Relaxed structures from a DFT study of the reaction GeCl2(g) → GeCl2* (addition to dangling bonds; the Ge atom bridges the two sites) at two neighbouring atoms of a step's edge (bare Si and bare Si) on otherwise H-covered Si(001)-2×1 with unrebonded SB steps

They can include metastable forms and reference structures, such as a clean host or a free molecule. Learned potentials proposed many of the starting structures, and made any amorphous part.

A slab (Cl2GeH98Si204), relaxed in r2SCAN+rVV10 with the first 128 atoms held:
305
Lattice="15.3748 0 0 0 30.7495 0 0 0 25" pbc="T T F"
H 1.922 0.789 6
H 5.766 0.789 6
H 9.609 0.789 6
H 13.453 0.789 6
H 1.922 3.055 6
H 5.766 3.055 6
H 9.609 3.055 6
H 13.453 3.055 6
H 1.922 4.633 6
H 5.766 4.633 6
H 9.609 4.633 6
H 13.453 4.633 6
H 1.922 6.899 6
H 5.766 6.899 6
H 9.609 6.899 6
H 13.453 6.899 6
H 1.922 8.476 6
H 5.766 8.476 6
H 9.609 8.476 6
H 13.453 8.476 6
H 1.922 10.742 6
H 5.766 10.742 6
H 9.609 10.742 6
H 13.453 10.742 6
H 1.922 12.32 6
H 5.766 12.32 6
H 9.609 12.32 6
H 13.453 12.32 6
H 1.922 14.586 6
H 5.766 14.586 6
H 9.609 14.586 6
H 13.453 14.586 6
H 1.922 16.164 6
H 5.766 16.164 6
H 9.609 16.164 6
H 13.453 16.164 6
H 1.922 18.43 6
H 5.766 18.43 6
H 9.609 18.43 6
H 13.453 18.43 6
H 1.922 20.007 6
H 5.766 20.007 6
H 9.609 20.007 6
H 13.453 20.007 6
H 1.922 22.273 6
H 5.766 22.273 6
H 9.609 22.273 6
H 13.453 22.273 6
H 1.922 23.851 6
H 5.766 23.851 6
H 9.609 23.851 6
H 13.453 23.851 6
H 1.922 26.117 6
H 5.766 26.117 6
H 9.609 26.117 6
H 13.453 26.117 6
H 1.922 27.695 6
H 5.766 27.695 6
H 9.609 27.695 6
H 13.453 27.695 6
H 1.922 29.961 6
H 5.766 29.961 6
H 9.609 29.961 6
H 13.453 29.961 6
Si 1.922 1.922 6.968
Si 5.766 1.922 6.968
Si 9.609 1.922 6.968
Si 13.453 1.922 6.968
Si 1.922 5.766 6.968
Si 5.766 5.766 6.968
Si 9.609 5.766 6.968
Si 13.453 5.766 6.968
Si 1.922 9.609 6.968
Si 5.766 9.609 6.968
Si 9.609 9.609 6.968
Si 13.453 9.609 6.968
Si 1.922 13.453 6.968
Si 5.766 13.453 6.968
Si 9.609 13.453 6.968
Si 13.453 13.453 6.968
Si 1.922 17.297 6.968
Si 5.766 17.297 6.968
Si 9.609 17.297 6.968
Si 13.453 17.297 6.968
Si 1.922 21.14 6.968
Si 5.766 21.14 6.968
Si 9.609 21.14 6.968
Si 13.453 21.14 6.968
Si 1.922 24.984 6.968
Si 5.766 24.984 6.968
Si 9.609 24.984 6.968
Si 13.453 24.984 6.968
Si 1.922 28.828 6.968
Si 5.766 28.828 6.968
Si 9.609 28.828 6.968
Si 13.453 28.828 6.968
Si 0 1.922 8.327
Si 3.844 1.922 8.327
Si 7.687 1.922 8.327
Si 11.531 1.922 8.327
Si 0 5.766 8.327
Si 3.844 5.766 8.327
Si 7.687 5.766 8.327
Si 11.531 5.766 8.327
Si 0 9.609 8.327
Si 3.844 9.609 8.327
Si 7.687 9.609 8.327
Si 11.531 9.609 8.327
Si 0 13.453 8.327
Si 3.844 13.453 8.327
Si 7.687 13.453 8.327
Si 11.531 13.453 8.327
Si 0 17.297 8.327
Si 3.844 17.297 8.327
Si 7.687 17.297 8.327
Si 11.531 17.297 8.327
Si 0 21.14 8.327
Si 3.844 21.14 8.327
Si 7.687 21.14 8.327
Si 11.531 21.14 8.327
Si 0 24.984 8.327
Si 3.844 24.984 8.327
Si 7.687 24.984 8.327
Si 11.531 24.984 8.327
Si 0 28.828 8.327
Si 3.844 28.828 8.327
Si 7.687 28.828 8.327
Si 11.531 28.828 8.327
Si 0 0.002 9.624
Si 3.843 0.002 9.624
Si 7.687 0.001 9.624
Si 11.531 0.001 9.624
Si -0.001 7.686 9.625
Si 3.842 7.686 9.625
Si 7.685 7.686 9.624
Si 11.53 7.686 9.626
Si 0.004 3.842 9.742
Si 3.843 3.843 9.745
Si 7.684 3.841 9.742
Si 11.53 3.842 9.744
Si 3.861 11.514 9.716
Si 7.672 11.512 9.719
Si 11.548 11.513 9.716
Si 15.358 11.512 9.718
Si 3.865 15.373 9.684
Si 7.668 15.369 9.691
Si 11.553 15.371 9.686
Si 15.365 15.375 9.68
Si 3.877 19.218 9.683
Si 7.651 19.219 9.682
Si 11.565 19.218 9.683
Si 15.341 19.219 9.682
Si 3.863 23.066 9.686
Si 7.666 23.066 9.686
Si 11.551 23.066 9.686
Si 15.355 23.066 9.686
Si 3.86 26.924 9.714
Si 7.67 26.924 9.714
Si 11.548 26.924 9.714
Si 15.358 26.924 9.714
Si 1.922 0.021 10.932
Si 5.765 0.006 10.932
Si 9.609 0.018 10.932
Si 13.453 0.004 10.932
Si 1.92 7.668 10.934
Si 5.764 7.68 10.934
Si 9.607 7.661 10.933
Si 13.452 7.68 10.935
Si 1.926 15.33 10.994
Si 9.613 15.324 11.001
Si 1.922 19.218 10.955
Si 9.607 19.217 10.953
Si 1.922 23.109 10.995
Si 9.608 23.11 10.992
Si 9.603 3.833 11.145
Si 13.457 3.835 11.143
Si 1.922 11.444 11.056
Si 9.613 11.43 11.059
Si 5.766 11.515 11.144
Si 13.449 11.513 11.145
Si 5.765 15.386 11.101
Si 13.464 15.404 11.085
Si 5.764 19.218 11.126
Si 13.454 19.223 11.125
Si 5.765 23.052 11.099
Si 13.453 23.054 11.099
Si 5.765 26.919 11.139
Si 13.453 26.919 11.14
Si 1.922 26.994 11.052
Si 9.609 26.994 11.051
Si 1.922 3.843 11.154
Si 5.764 3.843 11.152
Si 1.924 13.387 12.334
Si 1.922 17.287 12.27
Si 9.604 17.287 12.272
Si 1.921 21.151 12.268
Si 9.608 21.152 12.266
Si 1.921 25.055 12.334
Si 9.608 25.055 12.332
Si 1.922 1.831 12.417
Si 5.765 1.825 12.411
Si 9.608 1.827 12.415
Si 13.454 1.823 12.41
Si 9.595 5.841 12.406
Si 13.461 5.849 12.4
Si 1.921 5.856 12.416
Si 5.763 5.861 12.412
Si 1.92 9.487 12.403
Si 5.765 9.499 12.41
Si 9.603 9.476 12.411
Si 13.45 9.496 12.424
Si 9.593 13.363 12.35
Si 1.922 28.949 12.399
Si 5.765 28.934 12.407
Si 9.609 28.948 12.4
Si 13.453 28.934 12.408
Si 5.763 13.476 12.501
Si 13.486 13.499 12.471
Si 5.765 17.294 12.525
Si 13.458 17.301 12.524
Si 5.764 21.144 12.522
Si 13.454 21.147 12.522
Si 5.764 24.957 12.495
Si 13.453 24.958 12.496
Si -0.001 1.209 13.629
Si 3.844 1.21 13.629
Si 7.686 1.209 13.629
Si 11.531 1.21 13.627
Si 11.529 6.421 13.607
Si 3.843 6.476 13.63
Si 7.683 6.474 13.632
Si 15.373 6.472 13.63
Si 11.525 8.823 13.612
Si 0.001 8.885 13.634
Si 3.842 8.888 13.627
Si 7.682 8.888 13.637
Si 0.001 29.547 13.624
Si 3.843 29.548 13.624
Si 7.687 29.547 13.624
Si 11.53 29.548 13.624
Si 11.484 13.605 13.699
Si 0.08 13.479 13.778
Si 3.771 13.48 13.773
Si 7.75 13.52 13.759
Si 0.113 17.292 13.767
Si 3.732 17.297 13.764
Si 7.795 17.304 13.768
Si 11.42 17.332 13.755
Si 0.111 21.139 13.762
Si 3.732 21.139 13.762
Si 7.797 21.148 13.76
Si 11.419 21.156 13.758
Si 0.071 24.957 13.769
Si 3.772 24.957 13.769
Si 7.757 24.963 13.766
Si 11.459 24.967 13.766
H 0.092 12.242 14.618
H 3.749 12.261 14.641
H 0.088 26.174 14.64
H 3.756 26.175 14.639
H 7.774 26.183 14.633
H 11.442 26.19 14.63
H 3.847 1.738 15.025
H 7.685 1.738 15.025
H 11.534 1.74 15.023
H 15.37 1.739 15.025
H 3.845 5.946 15.025
H 7.684 5.937 15.025
H 11.533 5.907 15.009
H 15.367 5.939 15.025
H 11.507 9.28 15.039
H 0.006 9.414 15.029
H 3.835 9.417 15.022
H 7.691 9.42 15.029
Si 0.715 15.384 15.011
Si 3.127 15.387 15.002
Si 8.402 15.392 15.009
Si 10.805 15.44 15.003
Si 0.718 19.217 14.981
Si 3.125 19.219 14.98
Si 8.403 19.231 14.981
Si 10.81 19.243 14.981
Si 0.716 23.049 14.997
Si 3.127 23.05 14.997
Si 8.402 23.058 14.996
Si 10.813 23.063 14.996
H 0.008 29.018 15.019
H 3.836 29.018 15.019
H 7.694 29.017 15.019
H 11.523 29.02 15.019
Ge 11.691 11.861 15.406
Cl 9.72 11.871 16.399
H 0.178 15.406 16.402
H 3.67 15.407 16.392
H 7.873 15.416 16.403
H 11.373 15.41 16.378
H 0.181 19.219 16.374
H 3.663 19.22 16.373
H 7.868 19.232 16.374
H 11.352 19.233 16.372
H 0.18 23.032 16.389
H 3.664 23.032 16.389
H 7.865 23.036 16.388
H 11.351 23.038 16.388
Cl 13.066 12.724 16.895

A slab (Cl2GeH98Si204), relaxed in r2SCAN+rVV10 with the first 128 atoms held:
305
Lattice="15.3748 0 0 0 30.7495 0 0 0 25" pbc="T T F"
H 1.922 0.789 6
H 5.766 0.789 6
H 9.609 0.789 6
H 13.453 0.789 6
H 1.922 3.055 6
H 5.766 3.055 6
H 9.609 3.055 6
H 13.453 3.055 6
H 1.922 4.633 6
H 5.766 4.633 6
H 9.609 4.633 6
H 13.453 4.633 6
H 1.922 6.899 6
H 5.766 6.899 6
H 9.609 6.899 6
H 13.453 6.899 6
H 1.922 8.476 6
H 5.766 8.476 6
H 9.609 8.476 6
H 13.453 8.476 6
H 1.922 10.742 6
H 5.766 10.742 6
H 9.609 10.742 6
H 13.453 10.742 6
H 1.922 12.32 6
H 5.766 12.32 6
H 9.609 12.32 6
H 13.453 12.32 6
H 1.922 14.586 6
H 5.766 14.586 6
H 9.609 14.586 6
H 13.453 14.586 6
H 1.922 16.164 6
H 5.766 16.164 6
H 9.609 16.164 6
H 13.453 16.164 6
H 1.922 18.43 6
H 5.766 18.43 6
H 9.609 18.43 6
H 13.453 18.43 6
H 1.922 20.007 6
H 5.766 20.007 6
H 9.609 20.007 6
H 13.453 20.007 6
H 1.922 22.273 6
H 5.766 22.273 6
H 9.609 22.273 6
H 13.453 22.273 6
H 1.922 23.851 6
H 5.766 23.851 6
H 9.609 23.851 6
H 13.453 23.851 6
H 1.922 26.117 6
H 5.766 26.117 6
H 9.609 26.117 6
H 13.453 26.117 6
H 1.922 27.695 6
H 5.766 27.695 6
H 9.609 27.695 6
H 13.453 27.695 6
H 1.922 29.961 6
H 5.766 29.961 6
H 9.609 29.961 6
H 13.453 29.961 6
Si 1.922 1.922 6.968
Si 5.766 1.922 6.968
Si 9.609 1.922 6.968
Si 13.453 1.922 6.968
Si 1.922 5.766 6.968
Si 5.766 5.766 6.968
Si 9.609 5.766 6.968
Si 13.453 5.766 6.968
Si 1.922 9.609 6.968
Si 5.766 9.609 6.968
Si 9.609 9.609 6.968
Si 13.453 9.609 6.968
Si 1.922 13.453 6.968
Si 5.766 13.453 6.968
Si 9.609 13.453 6.968
Si 13.453 13.453 6.968
Si 1.922 17.297 6.968
Si 5.766 17.297 6.968
Si 9.609 17.297 6.968
Si 13.453 17.297 6.968
Si 1.922 21.14 6.968
Si 5.766 21.14 6.968
Si 9.609 21.14 6.968
Si 13.453 21.14 6.968
Si 1.922 24.984 6.968
Si 5.766 24.984 6.968
Si 9.609 24.984 6.968
Si 13.453 24.984 6.968
Si 1.922 28.828 6.968
Si 5.766 28.828 6.968
Si 9.609 28.828 6.968
Si 13.453 28.828 6.968
Si 0 1.922 8.327
Si 3.844 1.922 8.327
Si 7.687 1.922 8.327
Si 11.531 1.922 8.327
Si 0 5.766 8.327
Si 3.844 5.766 8.327
Si 7.687 5.766 8.327
Si 11.531 5.766 8.327
Si 0 9.609 8.327
Si 3.844 9.609 8.327
Si 7.687 9.609 8.327
Si 11.531 9.609 8.327
Si 0 13.453 8.327
Si 3.844 13.453 8.327
Si 7.687 13.453 8.327
Si 11.531 13.453 8.327
Si 0 17.297 8.327
Si 3.844 17.297 8.327
Si 7.687 17.297 8.327
Si 11.531 17.297 8.327
Si 0 21.14 8.327
Si 3.844 21.14 8.327
Si 7.687 21.14 8.327
Si 11.531 21.14 8.327
Si 0 24.984 8.327
Si 3.844 24.984 8.327
Si 7.687 24.984 8.327
Si 11.531 24.984 8.327
Si 0 28.828 8.327
Si 3.844 28.828 8.327
Si 7.687 28.828 8.327
Si 11.531 28.828 8.327
Si 0.001 0.001 9.624
Si 3.844 0.002 9.624
Si 7.687 0.001 9.624
Si 11.531 0.001 9.624
Si 0.001 7.686 9.625
Si 3.845 7.686 9.625
Si 7.689 7.686 9.626
Si 11.532 7.686 9.627
Si 0.006 3.841 9.74
Si 3.844 3.843 9.745
Si 7.684 3.841 9.741
Si 11.531 3.842 9.743
Si 3.861 11.513 9.716
Si 7.675 11.512 9.721
Si 11.547 11.513 9.718
Si 15.357 11.512 9.719
Si 3.863 15.374 9.683
Si 7.66 15.373 9.684
Si 11.555 15.372 9.685
Si 15.356 15.373 9.685
Si 3.877 19.218 9.683
Si 7.652 19.219 9.682
Si 11.564 19.218 9.684
Si 15.341 19.219 9.682
Si 3.863 23.066 9.686
Si 7.666 23.066 9.686
Si 11.551 23.066 9.686
Si 15.355 23.066 9.686
Si 3.86 26.923 9.714
Si 7.67 26.924 9.714
Si 11.548 26.924 9.714
Si 15.358 26.924 9.714
Si 1.922 0.02 10.932
Si 5.765 0.006 10.932
Si 9.609 0.018 10.932
Si 13.453 0.003 10.932
Si 1.923 7.668 10.933
Si 5.767 7.681 10.934
Si 9.61 7.665 10.936
Si 13.455 7.677 10.935
Si 1.924 15.332 10.99
Si 9.605 15.343 10.98
Si 1.921 19.219 10.955
Si 9.607 19.222 10.954
Si 1.921 23.109 10.995
Si 9.608 23.112 10.992
Si 9.603 3.832 11.143
Si 13.46 3.83 11.139
Si 1.923 11.444 11.057
Si 9.616 11.437 11.066
Si 5.768 11.515 11.143
Si 13.448 11.505 11.149
Si 5.762 15.388 11.101
Si 13.456 15.386 11.102
Si 5.764 19.219 11.126
Si 13.453 19.219 11.125
Si 5.764 23.052 11.099
Si 13.453 23.052 11.099
Si 5.765 26.919 11.139
Si 13.453 26.918 11.14
Si 1.922 26.993 11.052
Si 9.609 26.995 11.05
Si 1.924 3.842 11.153
Si 5.766 3.843 11.152
Si 1.923 13.392 12.328
Si 9.587 13.397 12.323
Si 1.92 17.287 12.27
Si 9.603 17.291 12.271
Si 1.921 21.151 12.268
Si 9.607 21.156 12.267
Si 1.921 25.054 12.334
Si 9.608 25.057 12.332
Si 1.922 1.83 12.416
Si 5.766 1.825 12.412
Si 9.608 1.827 12.415
Si 13.455 1.821 12.41
Si 9.597 5.839 12.402
Si 13.47 5.842 12.396
Si 1.925 5.855 12.415
Si 5.767 5.862 12.413
Si 1.922 9.486 12.403
Si 5.769 9.501 12.412
Si 9.614 9.478 12.421
Si 13.456 9.489 12.427
Si 1.922 28.949 12.399
Si 5.765 28.935 12.407
Si 9.609 28.948 12.4
Si 13.453 28.933 12.408
Si 5.761 13.477 12.5
Si 13.475 13.473 12.498
Si 5.764 17.296 12.525
Si 13.455 17.296 12.525
Si 5.764 21.144 12.521
Si 13.453 21.144 12.522
Si 5.764 24.957 12.495
Si 13.453 24.956 12.495
Si 0 1.209 13.629
Si 3.845 1.21 13.629
Si 7.686 1.209 13.629
Si 11.532 1.21 13.627
Si 11.536 6.404 13.6
Si 0.002 6.469 13.63
Si 3.846 6.477 13.63
Si 7.688 6.474 13.632
Si 11.536 8.805 13.618
Si 0.007 8.882 13.639
Si 3.845 8.888 13.627
Si 7.687 8.889 13.638
Si 0.001 29.547 13.624
Si 3.843 29.548 13.624
Si 7.688 29.547 13.624
Si 11.531 29.548 13.624
Si 7.753 13.537 13.746
Si 11.453 13.605 13.707
Si 0.087 13.471 13.781
Si 3.768 13.48 13.771
Si 0.112 17.292 13.766
Si 3.731 17.297 13.763
Si 7.793 17.306 13.767
Si 11.418 17.329 13.758
Si 0.11 21.138 13.762
Si 3.731 21.139 13.762
Si 7.796 21.15 13.759
Si 11.419 21.157 13.759
Si 0.07 24.956 13.769
Si 3.772 24.957 13.769
Si 7.757 24.964 13.766
Si 11.459 24.967 13.767
H 0.139 12.239 14.622
H 3.744 12.26 14.636
H 0.087 26.173 14.64
H 3.755 26.174 14.64
H 7.774 26.185 14.633
H 11.443 26.19 14.63
H 3.847 1.738 15.026
H 7.685 1.738 15.025
H 11.535 1.74 15.023
H 15.37 1.738 15.025
H 3.848 5.946 15.025
H 7.689 5.938 15.026
H 11.537 5.891 15.001
H 15.371 5.931 15.023
H 0.014 9.41 15.033
H 3.837 9.417 15.022
H 7.696 9.423 15.031
Si 0.716 15.383 15.008
Si 3.128 15.387 15.002
Si 8.397 15.399 15.016
Si 10.8 15.443 15.013
Si 0.717 19.216 14.98
Si 3.125 19.218 14.98
Si 8.402 19.232 14.98
Si 10.808 19.244 14.98
Si 0.715 23.049 14.997
Si 3.127 23.05 14.997
Si 8.402 23.06 14.996
Si 10.813 23.064 14.997
H 0.009 29.017 15.019
H 3.836 29.018 15.019
H 7.695 29.017 15.019
H 11.523 29.02 15.019
H 11.544 9.214 15.058
Ge 11.215 11.755 15.287
Cl 13.08 11.729 16.446
H 0.179 15.404 16.399
H 3.67 15.406 16.392
H 7.856 15.422 16.404
H 11.38 15.407 16.384
H 0.181 19.219 16.373
H 3.662 19.219 16.373
H 7.866 19.233 16.373
H 11.349 19.234 16.371
H 0.179 23.031 16.389
H 3.663 23.031 16.389
H 7.865 23.038 16.388
H 11.351 23.04 16.389
Cl 9.696 12.385 16.759

A slab (Cl2GeH98Si204), relaxed in r2SCAN+rVV10 with the first 128 atoms held:
305
Lattice="15.3748 0 0 0 30.7495 0 0 0 25" pbc="T T F"
H 1.922 0.789 6
H 5.766 0.789 6
H 9.609 0.789 6
H 13.453 0.789 6
H 1.922 3.055 6
H 5.766 3.055 6
H 9.609 3.055 6
H 13.453 3.055 6
H 1.922 4.633 6
H 5.766 4.633 6
H 9.609 4.633 6
H 13.453 4.633 6
H 1.922 6.899 6
H 5.766 6.899 6
H 9.609 6.899 6
H 13.453 6.899 6
H 1.922 8.476 6
H 5.766 8.476 6
H 9.609 8.476 6
H 13.453 8.476 6
H 1.922 10.742 6
H 5.766 10.742 6
H 9.609 10.742 6
H 13.453 10.742 6
H 1.922 12.32 6
H 5.766 12.32 6
H 9.609 12.32 6
H 13.453 12.32 6
H 1.922 14.586 6
H 5.766 14.586 6
H 9.609 14.586 6
H 13.453 14.586 6
H 1.922 16.164 6
H 5.766 16.164 6
H 9.609 16.164 6
H 13.453 16.164 6
H 1.922 18.43 6
H 5.766 18.43 6
H 9.609 18.43 6
H 13.453 18.43 6
H 1.922 20.007 6
H 5.766 20.007 6
H 9.609 20.007 6
H 13.453 20.007 6
H 1.922 22.273 6
H 5.766 22.273 6
H 9.609 22.273 6
H 13.453 22.273 6
H 1.922 23.851 6
H 5.766 23.851 6
H 9.609 23.851 6
H 13.453 23.851 6
H 1.922 26.117 6
H 5.766 26.117 6
H 9.609 26.117 6
H 13.453 26.117 6
H 1.922 27.695 6
H 5.766 27.695 6
H 9.609 27.695 6
H 13.453 27.695 6
H 1.922 29.961 6
H 5.766 29.961 6
H 9.609 29.961 6
H 13.453 29.961 6
Si 1.922 1.922 6.968
Si 5.766 1.922 6.968
Si 9.609 1.922 6.968
Si 13.453 1.922 6.968
Si 1.922 5.766 6.968
Si 5.766 5.766 6.968
Si 9.609 5.766 6.968
Si 13.453 5.766 6.968
Si 1.922 9.609 6.968
Si 5.766 9.609 6.968
Si 9.609 9.609 6.968
Si 13.453 9.609 6.968
Si 1.922 13.453 6.968
Si 5.766 13.453 6.968
Si 9.609 13.453 6.968
Si 13.453 13.453 6.968
Si 1.922 17.297 6.968
Si 5.766 17.297 6.968
Si 9.609 17.297 6.968
Si 13.453 17.297 6.968
Si 1.922 21.14 6.968
Si 5.766 21.14 6.968
Si 9.609 21.14 6.968
Si 13.453 21.14 6.968
Si 1.922 24.984 6.968
Si 5.766 24.984 6.968
Si 9.609 24.984 6.968
Si 13.453 24.984 6.968
Si 1.922 28.828 6.968
Si 5.766 28.828 6.968
Si 9.609 28.828 6.968
Si 13.453 28.828 6.968
Si 0 1.922 8.327
Si 3.844 1.922 8.327
Si 7.687 1.922 8.327
Si 11.531 1.922 8.327
Si 0 5.766 8.327
Si 3.844 5.766 8.327
Si 7.687 5.766 8.327
Si 11.531 5.766 8.327
Si 0 9.609 8.327
Si 3.844 9.609 8.327
Si 7.687 9.609 8.327
Si 11.531 9.609 8.327
Si 0 13.453 8.327
Si 3.844 13.453 8.327
Si 7.687 13.453 8.327
Si 11.531 13.453 8.327
Si 0 17.297 8.327
Si 3.844 17.297 8.327
Si 7.687 17.297 8.327
Si 11.531 17.297 8.327
Si 0 21.14 8.327
Si 3.844 21.14 8.327
Si 7.687 21.14 8.327
Si 11.531 21.14 8.327
Si 0 24.984 8.327
Si 3.844 24.984 8.327
Si 7.687 24.984 8.327
Si 11.531 24.984 8.327
Si 0 28.828 8.327
Si 3.844 28.828 8.327
Si 7.687 28.828 8.327
Si 11.531 28.828 8.327
Si 0 0.001 9.624
Si 3.844 0.001 9.624
Si 7.687 0.002 9.624
Si 11.531 0.002 9.624
Si 0.009 7.681 9.614
Si 3.835 7.681 9.614
Si 7.694 7.686 9.625
Si 11.525 7.686 9.625
Si 0.002 3.842 9.743
Si 3.841 3.842 9.743
Si 7.687 3.842 9.743
Si 11.531 3.842 9.743
Si 3.862 11.519 9.72
Si 7.679 11.515 9.723
Si 11.54 11.515 9.723
Si 15.356 11.519 9.72
Si 3.878 15.359 9.708
Si 7.65 15.373 9.682
Si 11.568 15.373 9.682
Si 15.341 15.359 9.708
Si 3.873 19.221 9.677
Si 7.648 19.223 9.676
Si 11.57 19.223 9.676
Si 15.346 19.221 9.677
Si 3.863 23.066 9.685
Si 7.667 23.067 9.685
Si 11.552 23.067 9.685
Si 15.356 23.066 9.685
Si 3.86 26.924 9.714
Si 7.67 26.924 9.713
Si 11.549 26.924 9.713
Si 15.358 26.924 9.714
Si 1.922 0.019 10.932
Si 5.765 0.003 10.932
Si 9.609 0.026 10.932
Si 13.453 0.003 10.932
Si 1.922 7.663 10.932
Si 5.757 7.655 10.905
Si 13.462 7.655 10.905
Si 9.61 15.395 10.943
Si 9.609 19.258 10.932
Si 9.609 7.692 10.95
Si 1.922 15.321 11.002
Si 1.922 19.216 10.955
Si 1.922 23.109 10.994
Si 9.609 23.128 10.99
Si 9.609 27.004 11.048
Si 5.762 3.833 11.145
Si 9.609 3.846 11.148
Si 13.456 3.834 11.145
Si 1.922 11.441 11.059
Si 5.773 11.506 11.148
Si 9.609 11.464 11.084
Si 13.446 11.506 11.148
Si 5.758 19.222 11.114
Si 13.461 19.222 11.114
Si 5.764 23.054 11.097
Si 13.455 23.054 11.097
Si 5.765 26.92 11.139
Si 13.454 26.92 11.139
Si 1.922 26.993 11.052
Si 1.922 3.84 11.151
Si 5.789 15.344 11.156
Si 13.43 15.344 11.156
Si 9.609 17.338 12.235
Si 1.922 13.379 12.346
Si 9.611 13.478 12.275
Si 1.922 17.283 12.27
Si 1.922 21.149 12.267
Si 9.609 21.176 12.263
Si 1.922 25.054 12.334
Si 9.609 25.07 12.331
Si 1.922 1.829 12.416
Si 5.765 1.821 12.41
Si 9.609 1.836 12.416
Si 13.454 1.821 12.41
Si 5.76 5.848 12.398
Si 13.459 5.848 12.398
Si 1.922 5.851 12.414
Si 9.609 5.859 12.409
Si 1.922 9.482 12.402
Si 5.75 9.471 12.361
Si 13.468 9.471 12.361
Si 1.922 28.948 12.399
Si 5.766 28.934 12.409
Si 13.453 28.934 12.409
Si 9.609 28.955 12.398
Si 9.609 9.503 12.456
Si 5.755 17.302 12.51
Si 13.464 17.302 12.51
Si 5.763 21.145 12.518
Si 13.455 21.145 12.518
Si 5.764 24.958 12.493
Si 13.454 24.958 12.493
Si 5.805 13.408 12.597
Si 13.413 13.409 12.597
Si 0 1.208 13.629
Si 3.844 1.208 13.629
Si 7.687 1.212 13.628
Si 11.532 1.212 13.628
Si 3.845 6.469 13.623
Si 7.679 6.46 13.614
Si 11.54 6.46 13.613
Si 15.373 6.469 13.623
Si 3.848 8.88 13.613
Si 7.641 8.865 13.604
Si 11.577 8.865 13.604
Si 15.37 8.88 13.613
Si 0.001 29.547 13.624
Si 3.843 29.546 13.624
Si 7.688 29.55 13.624
Si 11.53 29.55 13.624
Si 7.791 17.368 13.711
Si 11.427 17.368 13.71
Si 0.078 13.461 13.807
Si 3.766 13.461 13.807
Si 7.887 13.511 13.841
Si 11.332 13.508 13.843
Si 0.112 17.296 13.764
Si 3.732 17.296 13.764
Si 0.111 21.139 13.76
Si 3.733 21.139 13.76
Si 7.797 21.173 13.755
Si 11.422 21.172 13.755
Si 0.071 24.957 13.768
Si 3.773 24.957 13.768
Si 7.757 24.979 13.764
Si 11.462 24.979 13.764
H 0.088 26.174 14.64
H 3.755 26.174 14.64
H 7.768 26.204 14.624
H 11.45 26.203 14.625
H 0.143 12.254 14.688
H 3.701 12.253 14.688
H 3.847 1.737 15.025
H 7.683 1.741 15.024
H 11.536 1.741 15.024
H 15.371 1.737 15.025
H 3.852 5.941 15.019
H 7.671 5.936 15.011
H 11.547 5.937 15.011
H 15.367 5.941 15.019
H 3.865 9.418 15.005
H 7.478 9.363 14.991
H 11.74 9.363 14.991
H 15.353 9.418 15.005
Si 0.715 15.389 15.008
Si 3.128 15.389 15.008
Si 8.401 15.512 14.977
Si 10.818 15.511 14.976
Si 0.718 19.219 14.98
Si 3.125 19.219 14.98
Si 8.406 19.257 14.965
Si 10.813 19.256 14.965
Si 0.716 23.049 14.995
Si 3.128 23.049 14.995
Si 8.403 23.078 14.994
Si 10.815 23.077 14.994
H 0.008 29.016 15.019
H 3.835 29.016 15.019
H 7.698 29.021 15.019
H 11.521 29.021 15.019
Ge 9.609 12.371 15.344
Cl 9.607 10.361 16.187
H 7.812 15.563 16.341
H 11.408 15.565 16.34
H 0.183 15.42 16.402
H 3.66 15.419 16.402
H 0.18 19.219 16.373
H 3.663 19.219 16.373
H 7.863 19.232 16.356
H 11.355 19.231 16.356
H 0.18 23.03 16.388
H 3.664 23.03 16.388
H 7.867 23.051 16.387
H 11.352 23.051 16.386
Cl 9.611 13.374 17.306
